Relaxed structures: amorphous Al92Sr8 oxide

A learned potential made each cell by melting and quenching, and DFT then relaxed it at 0 K.

A cell of the glass, with its volume free (Al38O60Sr3), relaxed in r2SCAN+rVV10:
101
Lattice="10.5483 0 0 0 10.5483 0 0 0 10.5483" pbc="T T T"
O 1.47 1.758 0.232
O 0.639 9.52 0.413
Al 4.799 1.115 0.485
O 9.208 8.196 0.639
O 6.451 0.575 0.724
O 3.531 10.399 0.804
Al 7.781 7.215 0.9
Al 6.803 4.164 1.261
Al 1.705 5.33 1.314
O 2.855 6.625 1.416
O 8.006 5.533 1.462
O 5.225 4.627 1.825
Al 10.006 9.314 1.758
O 4.269 1.895 1.964
Al 1.363 2.359 1.973
O 0.169 5.771 2.031
O 6.979 8.38 1.96
O 8.927 0.293 2.081
O 2.361 3.841 2.097
Al 7.047 10.207 2.081
O 7.874 3.157 2.231
O 10.285 2.958 2.287
Al 9.326 4.582 2.301
Al 4.075 3.533 2.519
Al 3.38 0.142 2.649
O 1.682 0.888 2.749
Al 3.012 7.515 2.883
O 5.32 10.055 2.927
Al 8.936 1.964 2.988
O 2.546 9.138 3.1
O 9.934 8.346 3.343
Al 6.116 8.379 3.49
Al 0.104 6.538 3.743
O 4.566 7.586 3.763
O 1.979 6.52 3.934
O 9.455 5.155 3.989
O 7.421 9.945 3.972
O 4.233 3.377 4.269
O 3.739 0.676 4.433
O 7.263 7.445 4.523
Al 5.476 0.25 4.554
Al 8.571 8.677 4.551
O 8.731 2.25 4.734
Sr 1.3 10.287 4.895
O 6.176 1.73 5.228
Al 3.335 2.15 5.332
O 1.645 2.386 5.288
Al 5.667 3.447 5.289
O 6.962 4.595 5.258
Al 8.791 4.477 5.462
Al 4.366 7.954 5.516
O 0.25 6.846 5.569
Al 1.939 6.6 5.694
O 5.407 9.374 5.653
Al 6.862 6.388 5.944
O 4.994 6.402 5.984
Al 7.747 1.699 6.145
O 9.379 8.836 6.084
O 2.757 8.196 6.274
O 8.565 5.989 6.504
O 9.914 3.724 6.637
O 10.428 0.87 6.711
Al 0.611 2.452 6.665
O 4.617 3.567 6.718
O 2.626 5.475 6.777
O 7.712 0.083 6.872
O 3.589 1.365 6.97
Al 9.914 7.199 7.122
Al 4.381 5.278 7.242
O 6.816 7.733 7.225
Al 6.441 9.414 7.176
Al 9.444 10.131 7.315
O 7.412 2.758 7.524
O 0.509 8.54 8.012
O 1.74 2.878 8.076
Al 3.593 2.869 8.11
O 5.991 5.441 8.064
O 0.328 5.809 8.093
Al 2.237 8.479 8.099
Al 9.688 4.526 8.245
Al 4.008 0.339 8.315
O 5.328 9.852 8.377
Al 6.891 4.02 8.627
Al 2.027 5.513 8.578
Al 7.424 6.707 8.595
O 8.962 7.592 8.618
O 3.638 4.543 8.789
O 2.811 7.085 8.919
O 2.536 10.061 8.864
O 8.233 5.106 8.953
O 9.301 10.231 9.048
O 9.928 3.154 9.335
O 4.229 1.736 9.423
Al 9.955 8.706 9.595
Al 1.039 3.05 9.69
Sr 8.214 1.536 9.93
O 6.702 7.116 10.128
O 6.536 3.448 10.232
O 1.519 4.691 10.217
Sr 4.585 6.189 10.39
Al 1.985 0.01 10.545

A cell of the glass, with its volume free (Al38O60Sr3), relaxed in r2SCAN+rVV10:
101
Lattice="10.3774 0 0 0 10.3774 0 0 0 10.3774" pbc="T T T"
O 10.034 3.186 0.004
Al 2.294 4.683 0.026
O 2.024 8.434 0.158
Al 6.209 10.136 0.626
O 8.612 5.602 0.681
O 4.726 9.185 0.833
O 4.164 2.705 1.118
Al 5.913 3.281 1.272
Al 9.139 4.032 1.266
O 7.746 3.006 1.431
Sr 9.004 8.05 1.555
Al 6.939 6.176 1.655
O 2.335 4.51 1.781
Al 1.557 8.48 1.84
O 7.422 10.336 1.878
O 5.634 4.988 1.975
O 0.36 9.757 2.049
O 1.63 1.895 2.345
O 0.776 7.033 2.281
O 6.456 7.87 2.359
Al 3.167 2.898 2.519
Al 7.645 1.628 2.635
Al 4.644 8.511 2.551
O 10.266 4.205 2.686
O 2.857 9.212 2.74
O 5.975 2.271 2.772
Al 1.187 5.455 2.77
O 9.396 1.522 3.04
O 7.969 5.777 3.077
Al 2.298 0.421 3.329
O 3.999 6.954 3.332
Al 0.321 2.63 3.358
Al 4.812 5.326 3.481
O 5.251 9.851 3.508
Al 6.98 9.348 3.589
Al 9.929 10.277 3.584
O 3.598 1.481 3.697
O 3.698 3.998 3.873
O 8.771 8.993 3.85
Al 5.328 1.214 4.001
O 7.241 0.758 4.264
O 0.994 0.357 4.521
O 1.866 5.7 4.469
Al 7.557 5.03 4.584
Al 3.016 7.083 4.842
O 1.075 3.004 4.906
O 5.836 5.324 4.874
O 8.027 3.446 5.112
Al 2.482 4.091 5.14
O 6.751 8.476 5.173
Al 8.542 7.93 5.435
O 10.269 7.628 5.459
O 5.546 1.973 5.606
Al 7.581 1.823 5.691
O 2.485 8.526 5.739
O 7.918 6.255 5.883
O 9.326 1.224 5.981
O 4.322 6.97 6.071
Al 0.816 1.351 6.151
Sr 10.326 5.348 6.351
Al 6.039 6.39 6.375
Al 0.904 8.45 6.596
O 2.656 1.642 6.684
Al 6.611 9.332 6.73
Al 4.411 1.312 6.754
O 2.51 4.431 6.813
O 4.819 9.942 6.772
Al 3.883 8.462 6.908
O 8.452 8.924 6.963
O 7.158 0.627 7.17
O 0.604 10.107 7.166
Al 9.222 0.074 7.355
O 6.236 7.785 7.64
O 0.482 2.572 7.671
Al 2.195 3.03 7.767
O 5.753 5.238 7.779
O 1.14 7.212 7.801
O 4.782 2.371 8.142
Al 6.086 3.597 8.304
O 7.607 2.783 8.377
O 9.307 4.801 8.355
O 3.492 8.273 8.583
Al 9.403 3.056 8.698
Al 7.3 1.031 8.94
O 9.105 0.906 8.958
Al 7.273 7.881 9.093
Al 2.134 7.098 9.222
O 2.598 3.198 9.475
Al 5.209 5.709 9.476
O 8.95 7.585 9.452
O 7.007 9.59 9.528
Al 9.613 5.972 9.575
O 3.171 0.612 9.735
Al 4.147 2.074 9.846
O 3.473 5.896 9.759
O 5.689 4.049 9.975
O 0.987 5.833 10.014
Al 3.473 9.327 9.978
O 5.971 1.361 10.222
O 6.367 6.787 10.256
Sr 0.774 1.04 10.373

A cell of the glass, with its volume free (Al38O61Sr4), relaxed in r2SCAN+rVV10:
103
Lattice="10.6133 0 0 0 10.6133 0 0 0 10.6133" pbc="T T T"
O 2.418 1.421 0.207
Al 0.659 1.671 0.188
O 8.5 2.879 0.312
Al 5.568 0.743 0.4
O 4.382 10.077 0.44
O 1.709 5.559 0.589
O 9.484 5.415 0.707
O 7.248 0.363 0.832
O 6.523 4.844 0.819
O 6.422 7.705 1.091
O 1.77 9.286 1.097
Sr 4.025 4.699 1.246
Al 2.903 10.593 1.223
Al 8.684 1.408 1.289
Al 8.083 4.286 1.406
Sr 8.767 8.326 1.381
O 10.427 1.27 1.639
Al 0.365 5.613 1.715
O 3.652 7.465 1.855
O 5.231 1.495 1.961
Al 2.053 8.072 2.291
Al 5.256 8.053 2.324
O 0.461 7.244 2.457
Al 6.708 0.477 2.754
O 7.988 1.828 2.827
O 2.901 0.345 2.958
O 8.136 9.936 3.047
O 8.243 4.512 3.098
O 0.444 4.63 3.125
O 5.58 9.64 3.157
O 3.324 3.179 3.255
Al 4.209 1.629 3.411
Sr 0.933 2.254 3.501
O 5.669 7.17 3.838
O 1.888 8.534 3.993
Al 9.615 4.74 4.171
O 6.111 1.538 4.314
O 9.342 6.668 4.345
Al 0.261 7.622 4.315
O 3.265 5.937 4.39
Al 8.017 2.204 4.552
Al 3.168 4.18 4.726
Al 8.505 9.71 4.688
Al 2.877 10.015 4.659
O 9.646 2.98 4.801
Al 5.75 8.807 4.759
O 10.157 9.17 4.887
Al 5.083 5.996 5.011
O 3.749 0.943 5.094
O 4.013 8.661 5.117
O 4.901 4.205 5.152
O 7.458 8.428 5.28
O 0.967 1.023 5.497
Al 2.879 7.316 5.506
O 8.328 0.619 5.612
Al 8.12 6.83 5.672
Al 5.319 1.074 5.809
O 2.037 3.564 5.858
O 6.709 5.757 5.889
O 1.129 7.012 5.91
O 7.645 3.198 6.02
O 9.841 5.062 6.055
Al 0.385 10.136 6.074
O 5.832 10.073 6.119
Al 6.156 3.983 6.333
O 2.058 9.591 6.334
Al 9.287 3.526 6.642
Al 1.389 2.222 6.72
O 4.195 6.522 6.651
O 5.485 2.254 7.032
Al 10.595 6.287 7.039
O 9.07 7.243 7.201
Al 8.332 0.435 7.409
O 10.417 2.478 7.523
O 9.932 10.231 7.453
Al 5.808 9.278 7.675
O 6.369 7.628 7.874
Al 2.689 10.231 7.851
O 2.54 1.424 7.952
Al 5.361 6.15 7.98
O 5.98 4.431 8.073
O 7.424 9.774 8.234
O 4.239 9.613 8.288
O 7.856 1.825 8.434
Al 6.267 2.684 8.547
O 8.855 4.188 8.475
Al 8.118 8.064 8.533
O 0.375 5.767 8.731
O 1.552 9.566 8.975
Al 10.476 9.884 9.117
Al 9.397 2.612 9.213
Al 3.314 2.188 9.385
O 2.988 3.88 9.47
Al 9.279 5.522 9.517
O 7.886 6.604 9.624
O 5.107 1.941 9.724
Al 1.437 4.626 9.734
O 4.899 6.321 9.689
O 9.425 8.633 9.667
O 10.087 0.89 9.751
Sr 3.229 8.068 10.022
O 0.38 3.254 10.073
Al 6.412 6.365 10.596

A cell of the glass, with its volume free (Al38O60Sr3), relaxed in r2SCAN+rVV10:
101
Lattice="10.4162 0 0 0 10.4162 0 0 0 10.4162" pbc="T T T"
Al 1.434 4.879 0.053
Al 8.808 7.593 0.359
O 10.04 8.786 0.435
O 9.02 1.394 0.561
O 7.554 3.701 0.689
Al 5.911 0.898 0.796
O 2.947 4.208 0.801
O 7.223 8.206 0.933
Al 3.185 2.451 1.168
O 5.948 5.687 1.191
O 1.811 1.288 1.298
O 8.93 6.17 1.436
O 2.856 7.561 1.473
O 4.862 2.044 1.571
Al 7.492 5.116 1.634
Al 4.663 6.808 1.674
O 0.977 5.273 1.798
O 7.094 0.362 2.107
Al 8.722 1.195 2.311
O 10.066 0.072 2.596
Al 2.502 4.732 2.587
Al 10.196 6.251 2.68
Al 6.914 8.969 2.651
Al 1.236 0.776 2.819
O 5.307 8.098 2.784
O 4.01 5.631 2.867
Al 2.172 8.182 2.913
O 2.717 2.989 3.04
O 0.487 7.797 2.983
O 9.268 2.516 3.324
O 7.506 4.693 3.348
O 8.385 8.261 3.338
O 2.276 9.878 3.256
Sr 5.513 3.223 3.628
Al 9.829 9.125 3.705
Al 8.933 4.038 4.185
O 9.796 5.623 4.308
O 3.131 7.739 4.316
O 2.142 5.126 4.417
Al 4.736 8.705 4.536
O 6.413 9.36 4.455
O 1.233 1.273 4.573
Al 3.751 6.074 4.598
Al 2.073 2.946 4.726
Sr 7.246 6.662 4.815
O 8.854 0.402 4.865
O 0.403 3.492 5.102
O 0.519 9.136 5.134
Al 2.092 10.099 5.116
Al 9.769 1.929 5.227
O 6.05 1.498 5.253
O 4.734 4.798 5.278
O 3.888 10.141 5.286
Al 7.198 0.192 5.399
O 8.27 3.188 5.623
O 5.081 7.323 5.693
O 3.411 2.505 5.833
Al 0.814 5.179 5.768
Al 4.601 1.208 6.172
Al 0.046 8.125 6.474
O 1.213 6.846 6.612
O 8.767 7.505 6.551
Al 4.074 4.057 6.73
O 2.263 4.609 6.942
O 10.318 1.884 7.011
Al 7.192 3.583 7.007
O 2.003 10.273 6.986
O 9.944 4.957 7.142
O 7.151 5.366 7.144
O 7.252 10.16 7.095
O 5.508 3.107 7.369
Al 5.131 7.031 7.443
Al 0.445 0.364 7.645
O 4.726 0.295 7.724
Al 8.665 6.063 7.659
O 9.954 9.302 7.675
Al 2.507 6.205 7.781
O 3.506 7.859 7.846
O 4.302 5.522 7.917
Al 8.173 8.751 7.927
Al 10.125 3.417 8.015
Al 3.354 9.617 7.951
O 6.354 8.009 8.311
O 8.365 3.126 8.378
Al 6.35 0.237 8.627
O 8.673 7.099 9.074
O 8.001 9.879 9.345
O 0.496 0.67 9.354
O 0.455 3.822 9.527
O 1.98 6.343 9.513
O 2.667 9.504 9.625
O 6.55 1.7 9.711
O 3.285 1.949 9.827
Sr 5.18 3.991 9.838
Al 8.088 2.542 10.012
Al 2.095 0.726 10.07
Al 2.904 7.791 10.142
Al 6.046 8.302 10.058
O 5.48 9.955 10.167
Al 9.524 10.275 10.18
O 4.618 7.346 10.308

A cell of the glass, with its volume free (Al38O60Sr3), relaxed in r2SCAN+rVV10:
101
Lattice="10.6234 0 0 0 10.6234 0 0 0 10.6234" pbc="T T T"
O 3.302 3.559 0.023
Al 5.502 8.362 0.314
O 10.226 6.055 0.369
Al 9.589 4.25 0.541
Al 6.459 5.077 0.643
O 4.465 9.991 0.616
Al 3.499 6.032 0.729
Al 7.366 2.142 0.814
O 9.037 2.539 0.913
O 1.205 1.777 0.979
O 3.951 7.66 1.141
O 6.226 3.328 1.196
Al 2.894 9.088 1.197
Al 1.698 3.61 1.251
O 8.152 5.194 1.331
O 4.81 5.139 1.424
O 8.824 8.083 1.427
O 7.113 0.61 1.531
Al 4.434 3.312 1.493
O 2.016 5.46 1.499
Al 7.973 9.58 1.624
O 9.976 10.431 1.56
Al 10.241 1.573 1.719
Al 9.289 6.515 1.786
Al 5.455 0.066 1.915
O 1.512 8.121 1.986
O 6.234 8.843 2.028
O 4.516 1.563 2.054
O 0.057 3.798 2.214
O 2.228 10.475 2.368
Al 0.655 9.568 2.48
O 2.835 3.167 2.582
Al 1.556 6.522 2.819
Al 2.957 1.41 2.906
O 10.402 6.532 3.206
O 10.082 1.546 3.499
O 7.996 9.795 3.525
O 5.394 10.494 3.696
Al 6.394 9.048 3.839
Al 10.217 3.331 3.892
O 10.471 9.306 4.023
Al 9.344 0.054 4.204
O 2.591 6.388 4.242
O 5.771 2.916 4.523
Al 9.988 7.669 4.543
O 8.708 3.819 4.602
O 3.36 1.291 4.717
Al 5.182 1.3 4.652
O 2.531 9.236 4.906
O 0.787 3.613 5.169
O 6.022 8.052 5.155
Al 7.117 3.736 5.274
O 8.602 7.04 5.263
Al 2.321 7.647 5.404
Sr 4.112 4.611 5.721
O 6.464 5.264 5.704
Al 2.582 0.021 5.847
O 9.023 0.484 5.822
O 0.552 7.308 5.785
Al 7.018 6.909 5.965
O 5.989 0.822 6.19
O 1.07 0.772 6.373
Al 0.923 2.514 6.495
Sr 9.66 5.147 6.587
Al 7.676 1.139 6.687
O 7.413 2.922 6.976
O 2.506 7.638 7.217
O 9.98 2.418 7.304
O 3.519 10.529 7.319
Al 10.13 0.364 7.519
Al 4.786 1.103 7.477
Al 0.742 7.839 7.476
O 4.306 2.776 7.649
O 7.447 6.834 7.729
O 4.691 6.017 7.843
O 10.488 9.255 7.857
O 1.643 3.251 8.01
O 8.243 0.198 8.078
O 0.232 6.474 8.451
Al 3.596 7.176 8.497
Al 7.562 3.319 8.725
Al 6.195 6.114 8.711
O 5.416 0.324 8.89
Al 0.009 2.877 8.924
Al 3.152 2.872 8.987
O 0.122 1.083 9.22
O 9.151 3.915 9.272
O 4.48 8.469 9.259
Al 7.062 0.174 9.36
O 6.563 4.549 9.441
Al 3.82 10.17 9.355
O 2.982 1.2 9.517
Sr 8.903 7.925 9.468
O 7.26 1.902 9.712
O 2.661 6.277 9.753
Al 0.957 5.767 9.91
Al 1.481 0.643 10.231
O 0.702 3.972 10.299
O 2.121 9.615 10.273
O 6.243 6.767 10.415
O 7.19 9.403 10.393

A cell of the glass, with its volume free (Al38O61Sr4), relaxed in r2SCAN+rVV10:
103
Lattice="10.5291 0 0 0 10.5291 0 0 0 10.5291" pbc="T T T"
O 0.909 1.06 0.484
O 1.318 8.417 0.52
Al 7.801 10.045 0.51
Al 2.135 2.33 0.575
Al 0.187 4.371 0.557
O 10.296 6.065 0.801
O 4.589 8.654 0.859
Al 1.74 10.08 0.85
O 6.66 4.735 0.964
Al 3.798 7.043 1.025
Al 8.419 5.524 1.101
O 1.726 3.922 1.219
O 8.477 0.888 1.414
Al 7.649 2.554 1.415
O 9.213 3.875 1.515
Al 0.824 7.182 1.626
O 7.544 8.743 1.725
O 2.93 1.73 2.144
O 6.038 2.339 2.141
O 2.442 6.548 2.1
Al 5.842 8.374 2.06
O 5.153 6.714 2.232
Al 5.597 5.007 2.317
O 4.008 4.241 2.43
Al 4.403 2.521 2.635
O 8.14 6.394 2.603
O 1.635 10.082 2.716
Al 2.357 4.872 2.915
O 10.524 7.769 3.04
Al 9.098 0.955 3.092
Al 8.727 8.125 3.077
O 0.058 1.966 3.204
O 8.227 2.527 3.311
Al 9.804 3.642 3.296
Al 1.66 1.231 3.423
O 0.668 4.713 3.364
O 5.372 9.182 3.466
O 9.353 9.823 3.544
O 6.491 4.55 3.711
Al 0.555 9.299 3.965
Al 6.622 2.703 4.206
O 4.83 2.349 4.329
Al 7.663 5.771 4.323
O 9.031 4.607 4.704
O 2.816 5.44 4.731
O 8.315 7.53 4.717
Sr 3.715 7.756 4.693
O 7.003 0.778 4.806
Al 5.757 10.107 4.83
O 2.179 2.173 4.86
O 0.817 0.197 5.118
Sr 0.334 6.197 5.271
O 1.424 8.392 5.268
O 4.295 0.09 5.634
Al 3.76 1.787 5.575
O 7.094 3.203 5.849
O 6.707 6.135 5.845
O 9.354 1.738 5.919
Al 0.685 1.811 6.049
O 5.841 8.812 6.113
Al 8.875 3.482 6.157
Al 7.397 7.868 6.234
Al 7.951 0.736 6.334
Al 3.424 5.186 6.363
O 0.237 3.541 6.564
O 8.269 9.554 6.605
Al 1.264 9.733 6.612
O 4.731 4.101 6.696
Al 6.442 4.642 6.83
O 3.8 6.766 7.056
O 3.392 1.991 7.218
Al 4.636 9.611 7.27
O 8.242 4.476 7.497
O 2.839 9.606 7.48
O 1.094 0.926 7.586
O 0.18 8.905 7.715
O 2.536 4.537 7.812
O 8.249 7.387 7.77
O 7.494 1.228 7.922
O 0.092 5.921 7.946
Al 0.819 4.314 8.034
Al 9.033 8.955 8.094
Al 3.874 3.31 8.266
Al 8.895 5.868 8.338
O 4.844 0.422 8.492
Al 2.819 0.803 8.49
O 6.053 5.51 8.494
Al 4.797 6.738 8.561
O 5.059 8.484 8.693
Sr 1.827 7.565 8.77
O 5.452 3.111 9.094
Al 6.296 1.499 9.159
Sr 9.711 1.454 9.278
O 0.219 3.65 9.517
O 2.934 2.368 9.564
Al 6.753 4.291 9.715
O 8.784 9.627 9.683
O 8.277 5.438 9.892
O 3.763 6.397 9.967
Al 4.743 9.761 9.961
O 3.002 10.282 10.099
O 7.552 2.643 10.166
O 6.242 0.131 10.481
